Relaxed crystal structures

Ag2GeO3 (P212121), relaxed in HSE06:
{"group": "P2_12_12_1", "cell": {"a": 4.649, "b": 7.201, "c": 10.537}, "sites": [["Ag", "4a", 0.0179, 0.0982, 0.2723], ["Ag", "4a", 0.0791, 0.1321, 0.6187], ["Ge", "4a", 0.016, 0.6362, 0.5661], ["O", "4a", 0.1531, 0.9258, 0.9571], ["O", "4a", 0.1942, 0.6485, 0.7113], ["O", "4a", 0.2352, 0.3237, 0.9403]]}

Li2TiO3 (C2/c), relaxed in HSE06:
{"group": "C2/c", "cell": {"a": 5.036, "b": 8.751, "c": 9.705, "beta": 100.3}, "sites": [["Li", "4c", 0.25, 0.25, 0], ["Li", "4e", 0, 0.5844, 0.25], ["Li", "8f", 0.2397, 0.4203, 0.4994], ["Ti", "4e", 0, 0.2494, 0.25], ["Ti", "4e", 0, 0.9174, 0.25], ["O", "8f", 0.1043, 0.0843, 0.1375], ["O", "8f", 0.1397, 0.4053, 0.1346], ["O", "8f", 0.1411, 0.236, 0.6373]]}

Ba2HgO3 (R-3m), relaxed in HSE06:
{"group": "R-3m", "cell": {"a": 4.031, "c": 29.013}, "sites": [["Ba", "6c", 0, 0, 0.2207], ["Hg", "3a", 0, 0, 0], ["O", "3b", 0, 0, 0.5], ["O", "6c", 0, 0, 0.0674]]}

Ag2TiO3 (C2/c), relaxed in HSE06:
{"group": "C2/c", "cell": {"a": 17.836, "b": 7.708, "c": 5.042, "beta": 109.39}, "sites": [["Ag", "8f", 0.0851, 0.0967, 0.123], ["Ag", "8f", 0.2506, 0.3717, 0.2396], ["Ti", "8f", 0.0761, 0.3802, 0.643], ["O", "4e", 0, 0.4282, 0.25], ["O", "4e", 0, 0.7617, 0.25], ["O", "8f", 0.1301, 0.1917, 0.5827], ["O", "8f", 0.1334, 0.4343, 1.0221]]}

Ag2TiO3 (C2/m), relaxed in HSE06:
{"group": "C2/m", "cell": {"a": 5.425, "b": 9.361, "c": 6.543, "beta": 105.93}, "sites": [["Ag", "2a", 0, 0, 0], ["Ag", "2d", 0, 0.5, 0.5], ["Ag", "4h", 0, 0.1776, 0.5], ["Ti", "4g", 0, 0.3336, 0], ["O", "4i", 0.474, 0, 0.1764], ["O", "8j", 0.8529, 0.2038, 0.1727]]}
